Relaxed surfaces of KSi2Al7F30 (P-3)

Miller indices refer to the conventional cell with roughly a = 4.9 Å, c = 21.9 Å. A slab's termination, or an adsorbate's site, needn't be the most stable one. Unless it was free, the lattice is the bulk crystal's, which may come from another functional.

A (11-20) slab (35 Al, 150 F, 5 K and 10 Si atoms), relaxed in r2SCAN:
200
Lattice="8.4186 0 0 0 22.0041 0 0 0 27.417" pbc="T T F"
F 2.167 7.044 7.424
F 0.722 4.376 7.483
F 5.006 2.995 7.552
F 6.53 8.535 7.606
F 7.595 11.351 7.556
F 4.607 15.531 7.636
F 3.678 12.718 7.674
F 7.914 18.41 7.713
F 3.718 19.106 7.814
F 1.099 16.241 7.902
F 1.637 20.259 7.957
K 7.539 20.871 8.035
F 4.272 7.91 8.532
F 1.38 12.111 8.549
F 6.912 16.106 8.491
F 6.974 3.795 8.614
Al 8.356 17.12 8.711
F 6.918 1.497 8.765
Si 5.75 2.588 8.867
Al 2.863 6.867 8.897
Si 2.637 19.422 8.908
Al 0.134 4.744 8.965
Al 5.707 8.928 8.974
Al 8.382 11.09 8.973
Al 2.81 13.115 9.015
Al 5.453 15.23 9.013
F 4.691 1.513 9.444
F 1.512 18.353 9.381
F 1.502 5.779 9.489
F 7.034 10.003 9.592
F 3.953 5.673 9.677
F 7.452 5.902 9.722
F 4.135 14.172 9.683
F 1.778 1.784 9.809
F 1.084 9.934 9.76
F 4.568 10.046 9.774
F 6.586 14.095 9.829
F 1.686 14.216 9.842
F 2.891 20.606 9.935
F 3.742 18.428 10.043
F 7.232 18.153 10.105
F 5.323 3.613 10.166
F 5.952 20.181 10.185
F 0.414 3.667 10.333
F 5.967 7.835 10.332
F 2.491 7.928 10.251
F 8.079 12.146 10.347
F 0.294 16.282 10.32
F 3.098 11.997 10.358
F 5.206 16.356 10.353
F 8.31 20.191 10.705
F 2.801 3.696 10.838
F 0.029 7.89 10.863
F 5.601 12.065 10.923
F 2.763 16.301 10.983
Si 1.468 2.501 11.208
Al 4.228 4.722 11.202
Si 6.982 19.395 11.211
Al 7.082 6.809 11.267
Al 1.41 8.947 11.262
Al 4.23 10.999 11.303
Al 6.97 13.152 11.322
Al 1.348 15.254 11.289
Al 4.156 17.356 11.389
K 4.369 21.93 11.523
F 0.15 1.663 11.623
F 5.685 5.704 11.567
F 2.832 9.939 11.708
F 8.358 14.206 11.736
F 5.592 18.395 11.82
F 2.505 1.678 12.131
F 6.002 1.813 12.185
F 8.149 5.721 12.2
F 3.205 5.825 12.157
F 5.306 9.914 12.25
F 0.342 10.011 12.232
F 2.421 14.155 12.283
F 5.899 14.2 12.309
F 7.984 18.397 12.363
F 3.063 18.324 12.502
F 6.685 20.416 12.459
F 1.143 3.633 12.587
F 4.638 3.724 12.649
F 6.717 7.803 12.721
F 1.759 7.873 12.683
F 3.866 12.037 12.751
F 7.331 12.091 12.759
F 0.982 16.266 12.769
F 4.512 16.288 12.807
F 1.715 20.26 12.902
F 7.007 3.721 13.191
F 4.247 7.848 13.255
F 1.384 12.066 13.306
F 6.947 16.283 13.385
F 4.038 20.292 13.471
Si 5.69 2.598 13.577
K 0 0 13.708
Al 0.072 4.675 13.653
Al 2.845 6.803 13.65
Al 5.641 8.884 13.709
Al 0 11.002 13.708
Al 2.778 13.12 13.708
Al 5.573 15.202 13.767
Al 8.347 17.329 13.764
Si 2.728 19.406 13.84
F 4.381 1.712 13.946
F 1.471 5.721 14.032
F 7.034 9.938 14.111
F 4.172 14.156 14.162
F 1.411 18.283 14.226
F 6.703 1.744 14.515
F 3.906 5.716 14.61
F 7.437 5.738 14.648
F 1.087 9.913 14.658
F 4.553 9.967 14.666
F 6.66 14.132 14.734
F 1.701 14.201 14.696
F 3.78 18.28 14.768
F 7.276 18.371 14.83
F 5.356 3.68 14.915
F 1.734 1.589 14.958
F 0.434 3.607 15.054
F 2.52 7.804 15.108
F 5.998 7.849 15.134
F 8.077 11.993 15.185
F 3.112 12.09 15.167
F 0.27 16.283 15.217
F 2.416 20.191 15.232
F 5.213 16.179 15.26
F 5.914 20.326 15.286
F 2.827 3.609 15.597
F 0.06 7.798 15.681
F 5.587 12.065 15.709
F 2.733 16.301 15.85
F 8.269 20.341 15.794
K 4.049 0.074 15.894
Al 4.262 4.648 16.028
Al 7.07 6.751 16.128
Al 1.448 8.852 16.095
Al 4.189 11.005 16.114
Al 1.337 15.195 16.15
Si 1.437 2.609 16.205
Al 7.009 13.057 16.155
Al 4.191 17.282 16.215
Si 6.951 19.503 16.209
F 5.656 5.703 16.434
F 2.817 9.939 16.494
F 8.39 14.114 16.554
F 5.618 18.308 16.579
F 0.109 1.813 16.712
F 3.212 5.648 17.064
F 8.124 5.723 17.097
F 0.34 9.859 17.07
F 5.32 10.007 17.059
F 2.451 14.169 17.085
F 8.004 18.338 17.084
F 2.467 1.823 17.232
F 5.928 14.076 17.165
F 1.187 3.851 17.312
F 3.095 18.392 17.251
F 4.677 3.577 17.374
F 5.528 1.398 17.482
F 6.733 7.788 17.575
F 1.832 7.909 17.588
F 3.851 11.958 17.643
F 6.641 20.221 17.608
F 4.284 7.832 17.734
F 7.335 12.071 17.657
F 0.966 16.102 17.695
F 4.465 16.331 17.74
F 1.385 12.001 17.825
F 6.917 16.225 17.928
F 6.907 3.651 18.036
F 3.728 20.491 17.973
Al 2.966 6.774 18.404
Al 5.609 8.889 18.402
Al 0.037 10.914 18.444
Al 2.712 13.077 18.443
Si 5.782 2.583 18.509
Al 5.556 15.137 18.52
Al 8.284 17.261 18.452
Si 2.668 19.416 18.55
Al 0.063 4.884 18.706
F 1.501 20.507 18.652
F 1.445 18.209 18.803
F 1.506 5.899 18.926
F 7.039 9.893 18.868
F 4.147 14.094 18.885
K 0.879 1.133 19.382
F 6.782 1.745 19.46
F 7.32 5.763 19.515
F 4.701 2.898 19.603
F 0.504 3.594 19.704
F 4.741 9.286 19.743
F 3.811 6.473 19.781
F 1.889 13.469 19.811
F 0.823 10.653 19.861
F 7.696 17.628 19.934
F 3.413 19.01 19.865
F 6.251 14.96 19.993

A (11-22) slab (35 Al, 150 F, 5 K and 10 Si atoms), relaxed in r2SCAN with the first 114 atoms held:
200
Lattice="8.4186 0 0 0 22.5346 0 0 0 30.8437" pbc="T T F"
Al 0 4.629 12.026
Al 1.403 15.339 12.149
F 1.402 5.742 12.21
F 5.612 12.191 12.397
F 8.04 18.56 12.411
F 6.764 20.568 12.394
Si 5.612 2.551 12.485
F 3.117 18.585 12.526
Al 7.015 13.302 12.599
F 1.749 20.603 12.553
F 2.48 7.998 12.749
F 5.938 7.998 12.748
F 3.871 5.869 12.783
F 7.355 5.869 12.781
F -0.001 14.415 12.798
K 0 0 13.049
Al 4.209 11.267 13.049
F 4.115 20.697 12.978
F 4.303 1.837 13.12
F 0.001 8.12 13.3
F 2.48 14.537 13.35
F 5.939 14.536 13.349
F 1.064 16.666 13.316
F 4.547 16.666 13.314
F 6.67 1.931 13.545
Al 1.403 9.232 13.498
F 5.302 3.949 13.572
Si 2.806 19.984 13.612
F 1.655 1.966 13.704
F 0.379 3.975 13.687
F 2.806 10.344 13.701
Al 7.015 7.196 13.948
F 7.017 16.792 13.888
Al 0 17.905 14.071
F 2.738 4.091 14.212
F 0.323 10.465 14.247
F 5.289 10.464 14.247
F 3.886 12.594 14.224
F 7.339 12.594 14.224
F 1.471 18.968 14.259
Al 4.209 5.153 14.399
Al 5.612 15.863 14.523
F 5.611 6.266 14.583
F 1.403 12.715 14.77
F 3.831 19.084 14.784
F 2.555 21.092 14.767
Si 1.403 3.075 14.858
F 7.326 19.11 14.899
F 5.958 21.127 14.926
Al 2.806 13.827 14.972
F 1.729 8.522 15.121
F 6.689 8.522 15.122
F 3.145 6.393 15.154
F 8.081 6.393 15.156
F 4.209 14.939 15.171
K 4.209 0.524 15.422
Al 0 11.791 15.422
F 8.325 21.221 15.351
F 0.094 2.361 15.493
F 4.21 8.644 15.673
F 1.729 15.061 15.722
F 6.69 15.061 15.723
F 0.338 17.19 15.687
F 5.273 17.19 15.689
F 2.461 2.455 15.918
F 1.092 4.473 15.945
Al 5.612 9.756 15.871
Si 7.015 20.508 15.985
F 5.864 2.491 16.077
F 4.588 4.499 16.06
F 7.016 10.868 16.074
Al 2.806 7.72 16.321
F 2.807 17.316 16.261
Al 4.209 18.429 16.444
F 6.947 4.615 16.585
F 1.08 10.989 16.62
F 4.532 10.989 16.62
F 3.129 13.118 16.597
F 8.096 13.118 16.597
F 5.68 19.492 16.632
Al 0 5.678 16.772
Al 1.403 16.387 16.896
F 1.402 6.791 16.956
F 5.612 13.239 17.143
F 6.764 21.617 17.14
Si 5.612 3.599 17.232
F 8.04 19.608 17.157
Al 7.015 14.351 17.345
F 3.117 19.634 17.272
F 1.749 21.652 17.299
F 3.871 6.917 17.529
F 7.355 6.917 17.527
F 2.48 9.047 17.495
F 5.938 9.046 17.494
F -0.001 15.463 17.544
F 4.115 21.746 17.724
K 0 1.048 17.795
Al 4.209 12.316 17.795
F 4.303 2.886 17.866
F 0.001 9.168 18.046
F 2.48 15.585 18.096
F 5.939 15.585 18.095
F 1.064 17.714 18.062
F 4.547 17.714 18.06
Al 1.403 10.28 18.244
F 6.67 2.98 18.291
F 5.302 4.997 18.318
F 1.655 3.015 18.45
F 0.379 5.023 18.433
F 2.806 11.392 18.447
Si 2.806 21.032 18.358
F 7.017 17.841 18.634
Al 7.015 8.244 18.694
Al 0 18.954 18.817
F 3.334 18.246 7.835
F 0.613 16.638 7.984
F 1.264 19.49 8.032
F 4.781 14.752 8.403
Si 2.443 18.919 8.926
F 3.657 12.111 9.07
F 6.975 15.695 9.202
F 7.58 10.89 9.321
Al 8.29 16.841 9.428
F 2.917 20.282 9.586
F 6.436 8.164 9.857
Al 5.517 14.818 9.867
F 1.433 18.012 9.876
F 2.12 6.799 10.103
F 1.406 11.68 10.12
F 3.76 18.14 10.142
F 7.253 18.083 10.088
F 5.925 20.104 10.169
Al 2.832 12.755 10.335
F 8.32 20.153 10.602
F 0.658 3.983 10.658
F 4.177 13.939 10.709
Al 8.381 10.794 10.753
K 4.301 22.179 10.767
F 6.663 13.94 10.921
F 1.721 14.05 10.878
F 0.316 16.08 10.932
F 5.243 16.209 10.903
F 4.26 7.621 11.017
Al 5.655 8.734 11.185
Si 6.994 19.494 11.223
F 6.026 1.336 11.409
F 4.725 3.339 11.359
F 2.794 16.267 11.531
Al 2.816 6.704 11.594
F 7.02 9.9 11.561
Al 4.189 17.418 11.695
F 1.073 9.867 11.811
F 4.533 10.004 11.768
F 6.997 3.579 11.9
F 3.088 12.04 11.916
F 8.124 12.13 11.873
F 5.696 18.457 11.888
F 5.331 11.543 18.928
F 1.422 20.004 18.944
F 2.722 5.126 18.956
F 0.295 11.453 18.97
F 7.345 13.716 19.033
Al 4.229 6.165 19.149
F 3.886 13.579 19.075
Al 5.602 16.879 19.249
F 5.625 7.316 19.313
F 1.399 13.683 19.282
F 2.392 22.246 19.434
F 3.694 20.244 19.485
Si 1.424 4.089 19.621
Al 2.764 14.849 19.658
F 4.159 15.962 19.827
F 3.175 7.374 19.941
F 8.102 7.503 19.912
F 1.755 9.643 19.923
F 6.698 9.533 19.966
K 4.118 1.404 20.077
F 4.241 9.643 20.134
Al 0.038 12.789 20.091
F 0.099 3.43 20.242
F 7.76 19.6 20.186
Al 5.587 10.828 20.509
F 2.493 3.479 20.675
F 4.659 5.443 20.702
F 7.012 11.903 20.724
F 6.299 16.784 20.74
F 1.166 5.499 20.755
F 6.986 5.571 20.968
Al 2.901 8.765 20.977
F 1.983 15.419 20.987
F 5.501 3.301 21.258
Al 0.129 6.742 21.416
F 0.839 12.693 21.523
F 1.444 7.888 21.642
F 4.761 11.472 21.774
Si 5.976 4.664 21.918
F 3.638 8.831 22.44
F 7.155 4.093 22.812
F 7.805 6.945 22.859
F 5.084 5.337 23.009

A (01-14) slab (28 Al, 120 F, 4 K and 8 Si atoms), relaxed in r2SCAN with the first 76 atoms held:
160
Lattice="4.8605 0 0 0 27.7069 0 0 0 30.0617" pbc="T T F"
F 0.419 3.745 12.072
F 0.465 26.505 12.204
F 2.018 1.309 12.253
F 3.797 22.184 12.411
F 3.38 19.848 12.592
F 3.856 17.348 12.689
Si 2.43 21.369 12.718
F 3.429 14.83 12.832
Al 0 18.826 12.897
F 3.864 12.319 12.982
F 3.427 9.811 13.135
Al 2.43 16.312 13.054
F 1.529 22.674 13.052
Al 0 13.803 13.207
F 1.068 20.282 13.159
F 3.863 7.305 13.29
F 1.424 17.789 13.265
Al 2.43 11.296 13.359
F 0.998 15.286 13.428
K 2.43 25.149 13.359
F 3.437 4.802 13.453
Al 0 8.788 13.512
F 3.792 2.309 13.56
F 1.434 12.78 13.584
Al 2.43 6.279 13.665
F 0.997 10.272 13.736
F 3.331 27.624 13.667
Al 0 3.765 13.821
F 1.431 7.761 13.887
Si 2.43 1.222 14.001
F 1.005 5.243 14.03
F 1.48 2.743 14.127
F 1.064 0.407 14.307
F 2.842 21.282 14.466
F 4.395 23.793 14.515
F 4.441 18.846 14.647
F 2.864 16.338 14.802
F 4.423 13.829 14.955
F 2.867 11.32 15.107
F 4.427 8.811 15.259
F 2.849 6.303 15.415
F 2.896 1.356 15.547
F 4.448 3.867 15.596
F 1.367 24.742 15.754
F 0.95 22.406 15.935
F 1.426 19.906 16.032
Si 0 23.927 16.061
F 0.999 17.388 16.175
Al 2.43 21.384 16.24
F 1.434 14.877 16.325
Al 0 18.87 16.397
F 3.959 25.232 16.395
F 0.996 12.369 16.478
F 3.498 22.84 16.502
F 1.432 9.863 16.633
Al 2.43 16.361 16.55
F 3.854 20.347 16.608
K 0 0 16.702
Al 0 13.853 16.702
F 1.007 7.36 16.796
F 3.428 17.844 16.771
F 1.362 4.867 16.903
Al 2.43 11.346 16.855
F 3.864 15.338 16.927
F 0.901 2.475 17.01
Al 0 8.837 17.008
F 3.427 12.83 17.079
Al 2.43 6.323 17.164
F 3.862 10.319 17.23
Si 0 3.78 17.344
F 3.435 7.801 17.373
F 3.91 5.301 17.47
F 3.494 2.965 17.65
F 0.412 23.84 17.809
F 1.965 26.351 17.858
F 2.011 21.404 17.99
F 4.413 18.287 7.832
F 2.964 15.824 7.943
F 4.367 8.944 8.292
F 4.21 4.125 8.691
F 2.797 1.222 8.754
F 0.929 19.903 9.034
F 1.004 14.958 9.25
F 3.676 12.402 9.338
F 1.349 17.552 9.278
Si 4.813 18.64 9.33
F 1.243 12.41 9.386
Al 2.481 16.175 9.496
F 1.482 9.866 9.558
F 0.353 25.604 9.619
F 1.107 7.305 9.681
F 3.541 19.573 9.728
Al 0.001 13.692 9.775
F 1.46 4.848 9.948
Al 0.003 8.726 9.874
Al 2.479 11.206 9.932
F 3.918 17.212 9.944
K 4.536 22.015 9.883
F 0.858 2.364 10.073
F 3.463 14.669 10.098
Al 4.742 3.827 10.249
Al 2.326 1.425 10.334
Al 2.394 6.239 10.336
F 3.434 7.681 10.277
F 1.235 27.609 10.282
F 3.87 10.246 10.376
Si 4.744 26.638 10.739
F 3.86 0.311 10.768
F 3.312 2.844 10.78
F 3.854 5.372 10.774
F 3.384 25.755 11.013
F 0.431 18.784 11.153
F 1.98 21.276 11.154
F 1.998 16.221 11.295
F 0.431 13.629 11.463
F 2.015 11.408 11.601
F 0.429 8.765 11.709
F 1.874 6.361 11.982
F 0.556 18.788 18.08
F 2.001 16.384 18.353
F 0.416 13.741 18.46
F 1.999 11.52 18.599
F 0.433 8.928 18.767
F 0.45 3.873 18.908
F 2 6.365 18.908
F 3.907 27.101 19.048
F 3.437 19.777 19.287
F 3.979 22.305 19.281
F 3.43 24.838 19.294
Si 2.547 26.218 19.323
F 3.421 14.903 19.686
Al 0.036 18.91 19.725
Al 0.105 23.724 19.727
F 3.856 17.468 19.785
Al 2.549 21.321 19.813
F 1.195 25.246 19.779
F 3.828 10.48 19.964
F 1.572 22.785 19.988
F 3.373 7.937 20.118
Al 4.812 13.943 20.129
F 0.97 20.301 20.114
K 2.755 3.134 20.179
Al 2.427 16.423 20.188
F 3.75 5.576 20.334
Al 2.429 11.457 20.287
F 1.324 17.844 20.381
F 2.077 27.252 20.443
F 0.948 15.283 20.504
Al 4.81 8.973 20.566
Si 2.477 6.509 20.732
F 1.187 12.739 20.676
F 3.615 12.747 20.723
F 1.081 7.597 20.783
F 1.426 10.191 20.812
F 1.501 5.246 21.028
F 4.494 23.927 21.307
F 3.08 21.024 21.371
F 2.924 16.205 21.77
F 4.327 9.325 22.119
F 2.878 6.862 22.229

A (01-13) slab (21 Al, 90 F, 3 K and 6 Si atoms), relaxed in r2SCAN with the first 45 atoms held:
120
Lattice="4.8605 0 0 -2.4302 25.3702 0 0 0 27.4046" pbc="T T F"
F 1.997 11.02 11.608
F 0.437 13.527 11.787
K 2.43 2.095 11.877
F 1.993 16.033 11.967
F 0.434 18.541 12.146
F 2.011 21.048 12.323
F 3.331 4.508 12.508
F 0.412 23.486 12.464
F 3.792 6.893 12.717
F 4.395 0.599 12.844
F 3.437 9.379 12.94
Si 2.43 5.757 13.011
F -0.998 11.881 13.108
F 1.064 4.91 13.207
Al 0 8.302 13.168
F 1.48 7.249 13.336
Al 2.43 10.815 13.344
F 3.427 14.386 13.284
Al 0 13.322 13.523
F -0.997 16.893 13.464
F 1.005 9.74 13.569
F -1.431 19.401 13.645
Al 2.43 15.828 13.702
F 1.431 12.255 13.76
F -1.005 21.916 13.835
F 0.997 14.763 13.941
Al 0 18.334 13.882
F 1.434 17.269 14.12
Al 2.43 20.841 14.061
F -1.48 24.407 14.069
F 1.367 1.376 14.197
Al 0 23.353 14.237
F 0.998 19.775 14.296
Si 0 0.528 14.394
F 1.424 22.277 14.465
F 2.896 5.686 14.561
F 1.068 24.762 14.688
F 3.959 1.777 14.897
F -0.412 8.169 14.94
F 2.849 10.608 15.082
F -0.434 13.115 15.259
F 2.867 15.622 15.438
K 0 4.19 15.528
F -0.437 18.129 15.618
F 2.864 20.636 15.797
F 0.49 4.229 7.409
F -0.49 8.868 7.924
F 3.889 2.48 8.057
F -0.443 14.045 8.355
K 0.135 0.106 8.477
F 3.404 5.08 8.746
Si 0.055 3.535 8.781
F -2.058 21.499 8.914
F 1.26 2.446 9.02
F 1.187 7.288 9.088
F -0.408 23.806 9.175
F 1.44 9.839 9.343
Al -0.006 8.618 9.506
F 1.177 12.322 9.534
F 1.024 4.823 9.592
Al 2.33 6.085 9.599
F 1.516 14.852 9.732
F 3.567 7.362 9.84
Al 0.04 13.678 9.918
F 1.14 17.345 9.925
F 3.834 10.105 10.019
Al 2.429 11.121 9.963
F 1.302 19.818 10.045
F -1.294 17.586 10.113
F 4.219 3.315 10.241
F 3.526 12.531 10.177
Al 2.464 16.158 10.315
F -0.957 15.19 10.513
Al 0.06 18.73 10.483
Al 2.417 21.32 10.531
F 0.871 22.256 10.48
F 1.387 24.582 10.545
F -1.124 19.981 10.733
Si -0.001 23.761 10.767
F -1.376 22.677 11.104
F -0.889 25.059 11.16
F 2.033 6.113 11.331
F 0.396 8.499 11.321
F 0.421 0.166 16.038
F -0.399 23.073 15.974
F 0.918 6.595 16.141
F 1.359 8.996 16.289
F 1.167 11.699 16.559
Si 0.029 7.804 16.741
F 1.989 3.295 16.8
F 3.517 6.999 16.875
Al 2.433 10.263 16.932
Al -0.032 12.869 16.939
F 0.968 16.442 16.881
F 3.955 9.349 16.976
Al 2.408 15.459 17.117
F 1.394 19.02 17.227
F 0.951 21.386 17.241
F 1.3 14.057 17.308
F 3.387 1.113 17.444
F 3.59 11.806 17.364
F 1.483 23.959 17.398
F -1.125 14.293 17.458
Al -0.02 17.937 17.533
Al 2.423 20.491 17.458
F -1.505 16.787 17.664
Al 0.049 0.015 17.942
F 4.028 3.303 17.941
F -1.136 19.317 17.86
Al 0.074 22.932 17.854
F 1.166 1.464 17.987
Si 2.632 2.479 18.021
F -1.488 21.801 18.022
F -0.963 24.328 18.105
F 0.528 7.832 18.241
F 1.926 10.332 18.508
F 0.462 17.55 19.08
F 0.563 22.519 19.392
F 4.378 0.121 19.504
F 2.319 2.79 19.518

A (01-12) slab (21 Al, 90 F, 3 K and 6 Si atoms), relaxed in r2SCAN with the first 40 atoms held:
120
Lattice="4.8605 0 0 0 23.5596 0 0 0 26.9279" pbc="T T F"
F 1.367 0.434 11.714
F 3.437 8.535 11.711
F 1.48 6.369 11.773
Al 0 7.436 11.77
F 1.993 15.26 11.781
Si 0 23.126 11.776
F 3.498 21.958 11.891
Al 2.43 9.891 12.333
F 3.863 10.981 12.265
F 0.434 17.709 12.347
F 1.005 8.794 12.389
F 3.959 0.722 12.467
F 2.896 4.636 12.741
F 3.427 13.429 12.828
Al 0 12.34 12.898
F 2.011 20.159 12.91
F 1.431 11.249 12.967
F 3.864 15.877 13.393
F 0.412 22.546 13.428
K 0 3.008 13.464
F 4.448 7.03 13.5
F 0.997 13.699 13.535
Al 2.43 14.788 13.464
F 2.849 9.417 14.018
Al 0 17.236 14.03
F 3.429 18.327 13.961
F 1.434 16.147 14.1
F 1.965 1.38 14.187
F 0.901 5.294 14.461
F 3.856 20.782 14.539
F 4.427 11.867 14.581
Al 2.43 19.685 14.595
F 0.998 18.595 14.663
F 1.362 7.618 15.037
F 2.867 14.316 15.147
F 3.494 5.582 15.214
Si 0 6.451 15.152
F 1.424 21.041 15.217
Al 0 22.14 15.158
F 3.38 23.207 15.155
F 3.168 5.435 6.652
F 3.252 19.576 7.071
F 3.548 21.902 7.522
F 0.904 7.122 7.577
Al 2.083 5.8 7.832
F 1.048 4.46 7.879
F 4.187 13.429 7.899
F 3.361 7.354 8.244
F 1.26 9.502 8.223
Si 3.919 20.473 8.164
F 0.616 20.74 8.26
Al 4.777 8.356 8.414
F 3.685 9.771 8.426
F 2.937 16.249 8.509
F 1.111 11.928 8.76
Al 2.349 10.833 9.06
F 4.215 18.955 9.104
K 0.477 2.217 9.239
Al 4.789 13.361 9.458
F 1.354 14.387 9.454
F 2.144 5.73 9.636
F 3.025 20.947 9.551
F 3.521 11.894 9.7
F 0.335 7.92 10.046
Al 2.411 15.762 10.015
F 0.92 16.868 10.004
F 4.415 23.466 10.238
F 3.773 14.545 10.268
F 3.361 3.838 10.458
F 1.958 10.145 10.602
F 1.397 19.299 10.601
Al 4.796 18.154 10.661
F 3.36 17.14 10.828
F 1.105 4.093 11.163
Si 2.472 4.987 11.215
F 3.855 6.092 11.151
F 0.44 12.72 11.161
Al 2.441 20.561 11.246
F 0.975 21.726 11.21
F 3.877 19.543 11.448
F 0.983 10.033 15.48
Si 2.388 1.029 15.713
F 3.885 7.85 15.718
Al 2.42 9.015 15.682
F 3.756 1.924 15.765
F 4.42 16.856 15.767
F 1.006 23.484 15.777
F 1.5 12.436 16.099
F 3.463 10.277 16.327
Al 0.064 11.422 16.267
F 2.902 19.431 16.326
F 1.499 2.178 16.47
F 0.445 6.11 16.69
F 1.088 15.031 16.66
F 3.94 12.708 16.924
Al 2.449 13.815 16.913
F 4.526 21.656 16.882
F 1.34 17.682 17.227
F 2.716 0.287 17.292
F 1.836 8.629 17.377
F 3.507 15.189 17.474
Al 0.071 16.215 17.47
K 4.383 3.799 17.689
F 0.646 10.621 17.824
Al 2.511 18.743 17.868
F 3.749 17.648 18.168
F 1.923 13.327 18.419
F 1.175 19.806 18.502
Al 0.084 21.22 18.514
F 4.245 8.836 18.668
F 3.6 20.074 18.705
F 1.499 22.222 18.684
Si 0.942 9.103 18.764
F 3.812 1.557 19.049
F 0.674 16.147 19.029
Al 2.777 0.216 19.096
F 1.312 7.674 19.406
F 3.956 22.454 19.351
F 1.608 10.001 19.857
F 1.693 0.581 20.276
